Relaxed structures from a DFT study of In on Si's site at the Frank partial of interstitial type in Si (Fd-3m)

They can include metastable forms and reference structures, such as a clean host or a free molecule. Learned potentials proposed many of the starting structures, and made any amorphous part.

The defect in the dipole's cell (InSi623, charge +1), relaxed in r2SCAN:
624
Lattice="20.0514 -20.3168 -0.0005 20.2121 20.3168 -0.0013 0 0 15.3992" pbc="T T T"
Si 25.361 -12.388 0.023
Si 18.646 -9.758 0.018
Si 14.127 -9.15 0.002
Si 20.893 -9.013 0.039
Si 14.139 -6.763 0.041
Si 25.566 6.779 0.04
Si 18.798 9.018 0.039
Si 25.579 9.173 0.002
Si 21.046 9.768 0.017
Si 14.334 12.398 0.022
Si 25.373 -10.043 0.06
Si 27.661 -9.517 0.103
Si 27.653 -7.133 0.119
Si 20.913 -6.665 0.079
Si 29.924 -6.559 0.131
Si 23.189 -5.985 0.101
Si 16.372 -5.892 0.067
Si 23.224 -3.617 0.14
Si 16.383 -3.514 0.118
Si 11.799 -2.815 0.119
Si 18.66 -2.735 0.129
In 27.941 2.75 0.109
Si 21.04 2.752 0.128
Si 23.32 3.528 0.116
Si 16.449 3.603 0.14
Si 23.329 5.909 0.066
Si 16.494 5.979 0.1
Si 9.775 6.561 0.132
Si 18.774 6.667 0.079
Si 12.042 7.139 0.12
Si 12.037 9.522 0.103
Si 14.323 10.053 0.06
Si 29.936 -4.163 0.178
Si 25.501 -2.919 0.168
Si 18.711 -0.363 0.192
Si 20.986 0.38 0.192
Si 14.164 2.894 0.168
Si 9.758 4.161 0.178
Si 25.498 -0.519 0.288
Si 14.175 0.473 0.279
Si 11.914 -0.297 0.424
Si 27.769 0.124 0.457
Si 8.3 -1.344 1.47
Si 31.362 1.376 1.465
Si 6.013 -1.137 1.595
Si 33.723 -1.105 1.65
Si 33.65 1.161 1.603
Si 35.832 -1.944 1.736
Si 5.957 1.127 1.661
Si 3.848 1.96 1.739
Si 37.809 1.982 1.731
Si 22.083 18.35 1.73
Si 19.935 19.161 1.746
Si 19.745 -19.144 1.751
Si 17.567 -15.992 1.833
Si 6.382 -4.77 1.838
Si 8.501 -3.641 1.838
Si 31.222 3.685 1.823
Si 33.338 4.79 1.848
Si 22.128 16.009 1.833
Si 24.12 -16.055 1.87
Si 19.762 -15.2 1.853
Si 13.091 -13.198 1.866
Si 26.442 -13.246 1.947
Si 19.755 -12.869 1.897
Si 15.271 -12.225 1.887
Si 21.99 -12.142 1.92
Si 15.277 -9.869 1.925
Si 10.807 -9.575 1.888
Si 17.503 -9.014 1.947
Si 10.857 -7.194 1.888
Si 33.327 -4.73 1.898
Si 35.624 -4.247 1.869
Si 6.366 4.743 1.9
Si 28.837 7.208 1.877
Si 22.194 9.028 1.945
Si 28.884 9.59 1.89
Si 24.42 9.889 1.922
Si 17.704 12.152 1.919
Si 24.427 12.245 1.884
Si 19.939 12.882 1.895
Si 26.61 13.22 1.863
Si 13.253 13.258 1.946
Si 19.933 15.213 1.852
Si 28.739 -10.437 2.032
Si 22.008 -9.807 1.962
Si 24.284 -9.183 1.988
Si 31 -7.496 2.042
Si 24.302 -6.821 2.023
Si 17.518 -6.653 1.989
Si 26.584 -6.207 2.049
Si 12.978 -6.031 1.97
Si 19.779 -5.88 2.008
Si 12.967 -3.595 2.035
Si 15.227 -2.736 2.05
Si 19.88 3.527 2.048
Si 19.915 5.891 2.007
Si 26.704 6.053 1.99
Si 13.108 6.206 2.048
Si 22.177 6.666 1.986
Si 15.388 6.825 2.022
Si 8.697 7.498 2.042
Si 15.409 9.189 1.987
Si 17.685 9.816 1.961
Si 10.959 10.44 2.032
Si 26.614 -3.804 2.085
Si 19.81 -3.516 2.051
Si 22.096 -2.788 2.068
Si 22.123 -0.409 2.126
Si 17.569 0.422 2.124
Si 17.593 2.798 2.067
Si 24.442 2.756 2.078
Si 10.792 3.155 2.137
Si 26.658 3.64 2.133
Si 13.071 3.799 2.083
Si 28.904 -3.194 2.159
Si 15.303 -0.341 2.176
Si 24.388 0.352 2.176
Si 28.809 -0.786 2.448
Si 10.878 0.717 2.423
Si 8.827 -0.074 3.333
Si 30.849 0.085 3.322
Si 5.034 -1.926 3.541
Si 34.646 1.945 3.544
Si 32.526 -1.578 3.571
Si 2.878 -1.156 3.644
Si 36.8 1.175 3.647
Si 7.158 1.595 3.58
Si 20.76 -18.339 3.68
Si 36.835 -1.141 3.659
Si 2.847 1.159 3.664
Si 18.922 18.353 3.676
Si 20.835 -15.996 3.774
Si 23.053 -15.258 3.798
Si 16.487 -15.224 3.77
Si 16.437 -12.902 3.808
Si 23.08 -12.943 3.842
Si 18.648 -12.094 3.826
Si 11.957 -10.23 3.815
Si 9.707 -6.542 3.802
Si 5.179 -4.217 3.753
Si 9.728 -4.15 3.787
Si 32.25 -3.87 3.82
Si 7.444 3.883 3.821
Si 29.96 4.171 3.764
Si 34.535 4.239 3.76
Si 29.988 6.563 3.795
Si 32.123 7.721 3.791
Si 27.737 10.252 3.814
Si 21.049 12.11 3.825
Si 27.784 12.617 3.794
Si 23.261 12.921 3.805
Si 16.615 12.956 3.841
Si 23.222 15.243 3.764
Si 16.64 15.271 3.796
Si 18.858 16.011 3.772
Si 25.361 -12.389 3.873
Si 25.373 -10.045 3.911
Si 18.651 -9.754 3.868
Si 14.117 -9.163 3.852
Si 20.899 -9.006 3.89
Si 14.134 -6.772 3.892
Si 20.921 -6.655 3.93
Si 16.367 -5.898 3.917
Si 23.325 5.911 3.917
Si 18.773 6.667 3.928
Si 25.554 6.811 3.895
Si 18.797 9.018 3.889
Si 25.57 9.197 3.86
Si 21.045 9.769 3.866
Si 14.323 10.053 3.909
Si 14.334 12.398 3.872
Si 27.66 -9.519 3.954
Si 27.654 -7.136 3.971
Si 29.926 -6.571 3.989
Si 23.2 -5.968 3.951
Si 29.938 -4.18 4.042
Si 23.241 -3.593 3.99
Si 16.38 -3.518 3.968
Si 25.527 -2.886 4.018
Si 11.799 -2.814 3.969
Si 18.657 -2.738 3.979
Si 18.706 -0.366 4.043
Si 20.979 0.378 4.043
Si 21.013 2.751 3.99
Si 27.875 2.843 3.991
Si 14.163 2.893 4.017
Si 23.28 3.527 3.978
Si 16.449 3.603 3.99
Si 9.758 4.161 4.027
Si 16.494 5.979 3.95
Si 9.775 6.561 3.982
Si 12.042 7.139 3.97
Si 12.037 9.522 3.954
Si 25.515 -0.465 4.127
Si 14.174 0.473 4.129
Si 11.914 -0.297 4.274
Si 27.776 0.304 4.27
Si 8.3 -1.343 5.319
Si 31.375 1.355 5.313
Si 6.012 -1.136 5.444
Si 33.663 1.156 5.447
Si 33.728 -1.11 5.499
Si 5.957 1.127 5.511
Si 19.745 -19.143 5.601
Si 35.837 -1.945 5.586
Si 3.847 1.96 5.589
Si 37.81 1.983 5.581
Si 22.082 18.352 5.579
Si 19.934 19.161 5.597
Si 24.123 -16.056 5.719
Si 17.575 -15.992 5.688
Si 19.767 -15.199 5.706
Si 13.083 -13.203 5.713
Si 19.758 -12.867 5.747
Si 15.267 -12.229 5.735
Si 10.807 -9.576 5.738
Si 10.857 -7.195 5.737
Si 6.382 -4.768 5.689
Si 33.328 -4.73 5.748
Si 35.626 -4.248 5.719
Si 8.501 -3.64 5.688
Si 31.185 3.659 5.67
Si 6.367 4.742 5.75
Si 33.31 4.786 5.679
Si 28.836 7.212 5.73
Si 28.885 9.593 5.738
Si 24.424 12.254 5.738
Si 19.938 12.883 5.745
Si 26.609 13.222 5.713
Si 19.933 15.214 5.702
Si 22.127 16.011 5.681
Si 26.443 -13.247 5.797
Si 21.992 -12.139 5.77
Si 15.275 -9.872 5.774
Si 22.011 -9.804 5.812
Si 24.287 -9.178 5.837
Si 17.502 -9.015 5.796
Si 17.519 -6.654 5.838
Si 12.977 -6.032 5.819
Si 26.714 6.05 5.816
Si 22.174 6.668 5.836
Si 22.19 9.031 5.797
Si 15.409 9.189 5.836
Si 17.684 9.817 5.81
Si 24.414 9.9 5.778
Si 17.704 12.152 5.769
Si 13.254 13.258 5.797
Si 28.74 -10.438 5.882
Si 31.002 -7.5 5.897
Si 24.307 -6.814 5.872
Si 26.588 -6.198 5.898
Si 19.78 -5.879 5.858
Si 26.621 -3.79 5.934
Si 12.966 -3.596 5.885
Si 19.811 -3.515 5.9
Si 22.099 -2.785 5.918
Si 15.225 -2.737 5.9
Si 17.583 2.798 5.922
Si 24.464 2.751 5.898
Si 19.865 3.529 5.906
Si 26.73 3.608 5.899
Si 13.069 3.798 5.932
Si 19.911 5.892 5.858
Si 13.107 6.205 5.897
Si 15.387 6.825 5.872
Si 8.698 7.497 5.893
Si 10.96 10.438 5.885
Si 28.901 -3.147 5.989
Si 22.122 -0.408 5.974
Si 15.301 -0.342 6.027
Si 17.566 0.421 5.975
Si 24.389 0.354 6.025
Si 10.79 3.155 5.986
Si 28.806 -0.706 6.273
Si 10.878 0.717 6.273
Si 8.826 -0.074 7.183
Si 30.855 0.092 7.183
Si 5.034 -1.925 7.391
Si 32.528 -1.577 7.421
Si 7.157 1.595 7.43
Si 34.644 1.942 7.395
Si 20.76 -18.339 7.53
Si 2.877 -1.157 7.495
Si 36.835 -1.141 7.51
Si 2.846 1.158 7.515
Si 36.801 1.176 7.496
Si 18.922 18.353 7.527
Si 20.845 -15.996 7.622
Si 23.059 -15.257 7.647
Si 16.471 -15.226 7.612
Si 5.179 -4.215 7.603
Si 9.727 -4.151 7.636
Si 29.966 4.167 7.624
Si 34.512 4.236 7.596
Si 29.986 6.561 7.646
Si 32.122 7.72 7.641
Si 27.784 12.615 7.643
Si 23.22 15.25 7.614
Si 16.642 15.27 7.647
Si 18.859 16.011 7.623
Si 16.434 -12.903 7.656
Si 23.082 -12.942 7.692
Si 25.363 -12.387 7.722
Si 18.647 -12.095 7.675
Si 11.956 -10.231 7.665
Si 18.65 -9.754 7.717
Si 14.117 -9.164 7.701
Si 20.899 -9.005 7.739
Si 14.135 -6.772 7.741
Si 9.707 -6.543 7.651
Si 32.251 -3.867 7.669
Si 7.444 3.882 7.671
Si 25.56 6.791 7.737
Si 18.794 9.02 7.739
Si 25.575 9.185 7.7
Si 21.042 9.771 7.716
Si 27.737 10.249 7.662
Si 21.047 12.112 7.675
Si 14.335 12.398 7.722
Si 23.256 12.93 7.655
Si 16.616 12.955 7.691
Si 25.375 -10.042 7.76
Si 27.662 -9.515 7.803
Si 27.655 -7.131 7.819
Si 20.922 -6.654 7.779
Si 29.923 -6.552 7.832
Si 23.201 -5.966 7.8
Si 16.368 -5.897 7.766
Si 23.243 -3.59 7.84
Si 16.381 -3.518 7.818
Si 11.798 -2.815 7.819
Si 18.658 -2.737 7.829
Si 21.029 2.751 7.828
Si 27.891 2.833 7.815
Si 23.31 3.529 7.816
Si 16.439 3.603 7.84
Si 23.326 5.911 7.765
Si 16.491 5.979 7.8
Si 9.775 6.56 7.832
Si 18.77 6.669 7.778
Si 12.043 7.136 7.82
Si 12.038 9.518 7.804
Si 14.323 10.053 7.76
Si 29.935 -4.15 7.88
Si 25.53 -2.881 7.868
Si 18.707 -0.365 7.891
Si 20.982 0.378 7.892
Si 14.157 2.893 7.868
Si 9.758 4.161 7.878
Si 25.515 -0.459 7.979
Si 14.172 0.472 7.979
Si 11.913 -0.297 8.124
Si 27.775 0.311 8.127
Si 8.299 -1.343 9.169
Si 31.379 1.362 9.172
Si 6.012 -1.137 9.295
Si 33.666 1.157 9.302
Si 35.834 -1.945 9.437
Si 33.724 -1.109 9.352
Si 5.957 1.127 9.361
Si 3.847 1.96 9.439
Si 37.809 1.983 9.431
Si 22.082 18.352 9.431
Si 19.934 19.161 9.447
Si 19.744 -19.144 9.451
Si 17.578 -15.991 9.524
Si 19.77 -15.198 9.548
Si 6.381 -4.768 9.537
Si 8.501 -3.639 9.537
Si 31.189 3.664 9.532
Si 33.313 4.788 9.53
Si 22.127 16.011 9.535
Si 24.122 -16.056 9.571
Si 13.085 -13.201 9.563
Si 26.443 -13.247 9.646
Si 19.759 -12.867 9.595
Si 15.268 -12.228 9.583
Si 21.993 -12.138 9.619
Si 15.275 -9.871 9.623
Si 10.808 -9.575 9.587
Si 17.503 -9.014 9.645
Si 10.857 -7.194 9.586
Si 33.328 -4.73 9.598
Si 35.625 -4.248 9.568
Si 6.367 4.743 9.6
Si 28.837 7.213 9.581
Si 22.19 9.031 9.643
Si 28.886 9.594 9.587
Si 24.413 9.9 9.615
Si 17.704 12.152 9.62
Si 24.423 12.254 9.58
Si 19.938 12.883 9.596
Si 26.609 13.223 9.561
Si 13.253 13.259 9.646
Si 19.933 15.214 9.553
Si 28.74 -10.437 9.731
Si 22.012 -9.803 9.661
Si 24.288 -9.177 9.686
Si 31 -7.497 9.737
Si 24.308 -6.813 9.722
Si 17.519 -6.653 9.687
Si 26.589 -6.196 9.747
Si 12.977 -6.032 9.669
Si 19.781 -5.878 9.707
Si 12.966 -3.596 9.734
Si 19.812 -3.515 9.749
Si 15.226 -2.737 9.749
Si 24.465 2.752 9.748
Si 19.866 3.528 9.742
Si 26.73 3.61 9.711
Si 19.911 5.892 9.705
Si 26.714 6.052 9.667
Si 13.107 6.205 9.749
Si 22.174 6.668 9.685
Si 15.387 6.825 9.723
Si 8.697 7.497 9.742
Si 15.409 9.189 9.687
Si 17.684 9.817 9.662
Si 10.959 10.44 9.729
Si 26.623 -3.788 9.784
Si 28.903 -3.143 9.839
Si 22.1 -2.784 9.769
Si 22.122 -0.407 9.824
Si 17.567 0.421 9.824
Si 17.583 2.798 9.763
Si 10.79 3.155 9.838
Si 13.068 3.798 9.785
Si 15.302 -0.341 9.876
Si 24.388 0.355 9.877
Si 28.804 -0.702 10.133
Si 10.877 0.717 10.123
Si 8.827 -0.074 11.033
Si 30.853 0.102 11.042
Si 5.034 -1.926 11.242
Si 34.645 1.945 11.249
Si 32.521 -1.574 11.273
Si 2.878 -1.156 11.345
Si 36.799 1.174 11.347
Si 7.158 1.595 11.28
Si 20.759 -18.339 11.38
Si 36.834 -1.142 11.36
Si 2.846 1.159 11.365
Si 34.544 4.242 11.43
Si 18.921 18.353 11.377
Si 20.835 -15.996 11.472
Si 23.053 -15.258 11.498
Si 16.494 -15.221 11.451
Si 16.439 -12.9 11.503
Si 23.08 -12.943 11.541
Si 18.65 -12.093 11.523
Si 11.957 -10.228 11.514
Si 9.707 -6.541 11.5
Si 5.18 -4.217 11.454
Si 9.728 -4.149 11.486
Si 32.251 -3.868 11.518
Si 7.444 3.883 11.522
Si 29.966 4.173 11.483
Si 29.989 6.566 11.498
Si 32.124 7.724 11.49
Si 25.57 9.198 11.539
Si 27.736 10.254 11.51
Si 21.049 12.11 11.524
Si 27.784 12.618 11.491
Si 23.261 12.921 11.506
Si 16.615 12.956 11.541
Si 23.222 15.243 11.465
Si 16.64 15.271 11.497
Si 18.858 16.01 11.473
Si 25.361 -12.388 11.571
Si 25.373 -10.044 11.609
Si 18.652 -9.753 11.566
Si 14.117 -9.162 11.55
Si 20.9 -9.004 11.588
Si 14.135 -6.771 11.59
Si 20.922 -6.654 11.628
Si 23.201 -5.967 11.65
Si 16.368 -5.897 11.616
Si 27.876 2.846 11.639
Si 23.324 5.912 11.613
Si 18.773 6.667 11.629
Si 25.552 6.814 11.578
Si 18.797 9.018 11.589
Si 21.046 9.769 11.567
Si 14.323 10.054 11.61
Si 14.334 12.399 11.572
Si 27.66 -9.518 11.652
Si 27.653 -7.134 11.668
Si 29.924 -6.565 11.674
Si 29.938 -4.172 11.719
Si 23.243 -3.591 11.691
Si 16.38 -3.518 11.667
Si 25.53 -2.884 11.719
Si 11.799 -2.814 11.669
Si 18.657 -2.737 11.678
Si 18.708 -0.366 11.741
Si 20.982 0.378 11.742
Si 21.014 2.751 11.666
Si 14.163 2.893 11.718
Si 23.282 3.527 11.655
Si 16.449 3.603 11.69
Si 9.758 4.161 11.728
Si 16.494 5.979 11.65
Si 9.775 6.561 11.682
Si 12.042 7.139 11.67
Si 12.037 9.523 11.652
Si 25.513 -0.462 11.83
Si 14.174 0.473 11.829
Si 11.914 -0.297 11.974
Si 27.769 0.311 11.987
Si 8.3 -1.344 13.019
Si 31.372 1.378 13.032
Si 6.013 -1.137 13.144
Si 33.722 -1.107 13.201
Si 5.957 1.127 13.21
Si 33.658 1.16 13.153
Si 19.743 -19.143 13.301
Si 35.831 -1.945 13.287
Si 3.848 1.96 13.289
Si 37.807 1.983 13.282
Si 22.083 18.351 13.28
Si 19.934 19.161 13.297
Si 24.12 -16.055 13.42
Si 17.568 -15.991 13.381
Si 19.762 -15.2 13.402
Si 13.096 -13.192 13.41
Si 19.756 -12.868 13.445
Si 15.275 -12.222 13.431
Si 10.807 -9.573 13.437
Si 10.856 -7.193 13.435
Si 6.382 -4.77 13.388
Si 33.326 -4.729 13.449
Si 35.624 -4.248 13.418
Si 8.501 -3.641 13.388
Si 31.248 3.693 13.363
Si 6.365 4.743 13.45
Si 33.354 4.799 13.355
Si 28.836 7.216 13.431
Si 28.884 9.595 13.434
Si 24.427 12.245 13.436
Si 19.939 12.882 13.445
Si 26.611 13.22 13.413
Si 19.933 15.213 13.402
Si 22.128 16.009 13.383
Si 26.442 -13.246 13.496
Si 21.99 -12.141 13.469
Si 15.279 -9.866 13.472
Si 22.009 -9.806 13.511
Si 24.286 -9.181 13.535
Si 17.505 -9.012 13.494
Si 17.52 -6.652 13.537
Si 12.978 -6.031 13.518
Si 26.662 3.657 13.473
Si 26.702 6.064 13.492
Si 22.177 6.666 13.536
Si 22.194 9.028 13.495
Si 15.409 9.189 13.536
Si 17.685 9.816 13.511
Si 24.421 9.888 13.473
Si 17.704 12.152 13.469
Si 13.253 13.259 13.496
Si 28.739 -10.437 13.581
Si 30.999 -7.494 13.589
Si 24.304 -6.819 13.571
Si 26.586 -6.202 13.596
Si 19.78 -5.879 13.556
Si 26.623 -3.797 13.632
Si 12.967 -3.595 13.584
Si 19.811 -3.515 13.598
Si 22.098 -2.786 13.618
Si 15.227 -2.736 13.599
Si 17.593 2.798 13.618
Si 24.447 2.758 13.57
Si 19.88 3.527 13.599
Si 13.07 3.799 13.633
Si 19.915 5.891 13.556
Si 13.108 6.206 13.597
Si 15.388 6.825 13.572
Si 8.697 7.498 13.592
Si 10.958 10.442 13.581
Si 28.915 -3.174 13.67
Si 22.128 -0.407 13.675
Si 15.303 -0.34 13.726
Si 17.569 0.422 13.674
Si 24.396 0.353 13.733
Si 10.791 3.155 13.687
Si 28.805 -0.761 13.971
Si 10.878 0.717 13.973
Si 8.827 -0.074 14.882
Si 30.834 0.096 14.885
Si 5.034 -1.926 15.091
Si 32.517 -1.57 15.122
Si 7.157 1.595 15.129
Si 34.641 1.944 15.1
Si 20.76 -18.339 15.229
Si 2.878 -1.157 15.194
Si 36.834 -1.141 15.209
Si 2.846 1.158 15.214
Si 36.797 1.176 15.197
Si 18.921 18.353 15.226
Si 20.836 -15.996 15.323
Si 23.053 -15.257 15.348
Si 16.473 -15.226 15.312
Si 5.18 -4.217 15.303
Si 9.728 -4.151 15.336
Si 34.517 4.239 15.297
Si 30.083 4.271 15.301
Si 30.031 6.615 15.342
Si 32.147 7.757 15.339
Si 27.785 12.613 15.343
Si 23.222 15.243 15.314
Si 16.64 15.271 15.346
Si 18.858 16.01 15.322
Si 16.433 -12.904 15.356
Si 23.08 -12.942 15.391
Si 18.645 -12.098 15.374
Si 11.971 -10.207 15.364
Si 9.707 -6.544 15.351
Si 32.251 -3.865 15.37
Si 7.443 3.883 15.371
Si 27.738 10.246 15.363
Si 21.049 12.109 15.374
Si 23.261 12.922 15.355
Si 16.615 12.956 15.391
